Relaxed surfaces of AgSnInSe4 (I-4)

Miller indices refer to the conventional cell with roughly a = 6.0 Å, c = 10.9 Å. A slab's termination, or an adsorbate's site, needn't be the most stable one. Unless it was free, the lattice is the bulk crystal's, which may come from another functional.

A (100) slab (4 Ag, 4 In, 16 Se and 4 Sn atoms), relaxed in r2SCAN+rVV10:
28
Lattice="5.9537 0 0 0 11.2125 0 0 0 26.5142" pbc="T T F"
Se 1.435 6.818 7.001
Se 4.717 9.94 7.302
Sn 0.215 8.257 8.531
Ag 2.767 6.1 9.041
In 3.476 10.669 9.359
Se 4.468 1.719 10.07
Se 1.442 4.118 10.178
Se 4.566 7.314 10.364
Se 1.51 9.543 10.444
Ag 5.822 0.049 11.577
In 0.005 5.628 11.732
Sn 2.93 2.841 11.798
Se 4.37 9.705 13.199
Se 1.393 1.45 13.263
Se 4.561 4.099 13.315
Se 1.584 7.056 13.251
Sn 0.047 8.448 14.716
In 2.972 0.021 14.782
Ag 3.109 5.655 14.937
Se 4.365 1.708 16.15
Se 1.467 3.937 16.07
Se 1.534 9.724 16.336
Se 4.462 7.325 16.444
In 5.454 5.063 17.155
Ag 0.209 0.494 17.474
Sn 2.761 2.65 17.984
Se 4.213 4.334 19.213
Se 1.542 1.212 19.513

A (101) slab (3 Ag, 3 In, 12 Se and 3 Sn atoms), relaxed in r2SCAN+rVV10 with the first 7 atoms held:
21
Lattice="5.9537 0 0 -2.9768 6.3476 0 0 0 28.8696" pbc="T T F"
Se 1.558 5.675 12.458
Ag 2.977 3.555 13.135
Se 1.385 1.517 13.66
Sn 0 6.031 14.45
Se -1.558 4.182 15.27
In 0 2.159 15.764
Se 4.569 0.056 16.411
Se 4.389 2.046 7.076
Ag 5.631 0.285 8.396
Se 1.446 4.328 8.39
Sn 3.067 2.463 9.103
Se 1.51 0.676 10.147
In 0.002 4.918 10.443
Se 4.568 2.873 11.184
Se 1.475 2.802 17.851
Ag 3.115 0.791 18.455
Se -1.588 5.11 18.736
Sn -0.16 3.2 19.75
In 2.493 5.582 20.359
Se 4.236 1.438 20.777
Se 1.266 3.851 21.751

A (103) slab (4 Ag, 4 In, 16 Se and 4 Sn atoms), relaxed in r2SCAN+rVV10 with the first 10 atoms held:
28
Lattice="5.9537 0 0 -2.9768 10.5444 0 0 0 26.8507" pbc="T T F"
Ag 2.977 0.46 11.157
Se 1.558 2.634 11.627
Se 1.592 6.337 12.251
In 2.977 8.483 12.74
Se 1.419 10.482 13.32
Sn 0 1.95 13.531
Se 4.362 3.933 13.76
Ag 0 5.962 14.322
Se -1.419 8.136 14.792
Se 1.592 1.295 15.417
Se 1.722 3.124 7.669
Sn 2.386 0.578 8.13
Se 1.244 7.554 8.186
Ag 2.571 5.428 8.603
Se 4.794 0.666 9.204
In -0.069 2.98 9.503
Sn 0.059 6.981 10.245
Se 4.439 4.94 10.336
Se -1.58 8.943 10.633
In 3.013 3.407 15.904
Se 1.428 5.412 16.567
Sn 2.954 7.436 16.665
Se 1.644 9.654 16.715
Ag 0.114 1.157 17.593
In -0.414 9.569 18.17
Se 4.019 2.688 18.284
Se -1.597 7.423 18.803
Se 2.29 1.359 19.269

A (110) slab (8 Ag, 8 In, 32 Se and 8 Sn atoms), relaxed in r2SCAN+rVV10:
56
Lattice="8.4197 0 0 0 11.2125 0 0 0 31.2878" pbc="T T F"
Sn 6.607 6.793 6.824
Se 5.015 4.546 7.155
Se 7.373 4.266 7.349
Se 2.168 1.74 8.455
Se 2.131 6.968 9.252
Se 6.267 7.498 9.419
Se 6.318 1.333 9.493
In 4.441 5.71 9.499
Ag 8.195 5.695 9.576
In 0.411 0.666 9.758
Ag 3.672 0.386 9.899
Se 8.397 9.764 11.195
Se 4.041 4.01 11.415
Sn 2.123 8.381 11.38
Se 4.335 9.688 11.425
Se 0.102 3.962 11.512
Sn 6.258 2.774 11.561
Se 6.363 7.135 13.386
Ag 8.346 11.129 13.445
Se 2.116 1.47 13.452
Ag 4.203 5.594 13.526
In 0.034 5.579 13.556
Se 2.081 7.179 13.639
In 4.218 11.159 13.583
Se 6.279 1.513 13.786
Se 4.315 3.999 15.638
Sn 6.332 8.36 15.63
Se 0.111 9.653 15.635
Sn 2.088 2.754 15.657
Se 8.309 4.046 15.653
Se 4.104 9.606 15.65
Se 2.141 7.12 17.502
Se 6.339 1.573 17.649
In 4.201 5.553 17.704
In 8.386 11.185 17.732
Ag 0.073 5.522 17.843
Se 6.304 7.076 17.836
Ag 4.217 11.2 17.762
Se 2.056 1.529 17.902
Sn 2.162 8.38 19.727
Se 8.318 9.569 19.776
Sn 6.296 2.775 19.908
Se 4.084 4.082 19.862
Se 4.379 9.616 19.873
Se 0.022 4.158 20.093
Ag 4.748 5.992 21.389
In 8.009 6.272 21.53
Ag 0.224 0.088 21.711
In 3.978 0.104 21.789
Se 2.102 6.94 21.795
Se 2.153 1.892 21.869
Se 6.289 1.362 22.036
Se 6.252 7.347 22.833
Se 1.047 9.872 23.938
Se 3.404 10.152 24.133
Sn 1.813 1.187 24.464

A (102) slab (6 Ag, 6 In, 24 Se and 6 Sn atoms), relaxed in r2SCAN+rVV10 with the first 21 atoms held:
42
Lattice="5.9537 0 0 0 16.3556 0 0 0 26.9856" pbc="T T F"
Se 1.385 15.933 11.282
Ag 2.977 1.676 11.44
Se 1.592 7.654 11.377
In 2.977 9.854 11.44
Sn 2.977 13.943 11.44
Se 1.558 3.901 11.481
Se 1.419 11.928 11.623
Se 4.362 5.588 13.322
Se 4.569 13.665 13.417
Sn 0 3.598 13.481
Ag 0 7.687 13.481
Se 4.535 9.911 13.521
In 0 15.865 13.481
Se 4.396 1.583 13.663
Se 1.385 11.598 15.363
Se 1.592 3.32 15.458
In 2.977 5.52 15.522
Sn 2.977 9.608 15.522
Ag 2.977 13.697 15.522
Se 1.558 15.922 15.562
Se 1.419 7.593 15.704
Se 1.287 8.057 7.17
Se 1.76 3.614 7.507
Ag 2.579 6.052 7.988
Sn 2.436 1.205 8.437
In 5.907 3.876 9.312
Sn 0.064 7.936 9.281
Se 4.353 9.904 9.257
Se 4.217 14.254 9.346
Se 4.819 1.554 9.496
Se 4.451 5.931 9.777
Ag 5.514 12.133 9.848
Se 4.611 1.586 17.143
In 5.505 11.667 17.073
Sn 5.927 15.776 17.54
Ag 0.144 3.753 17.635
Se 4.233 9.599 17.74
Se 4.037 5.388 17.98
Se 4.363 13.786 17.954
In 2.527 1.831 18.559
Se 2.316 4.315 19.245
Se 1.386 16.181 19.623
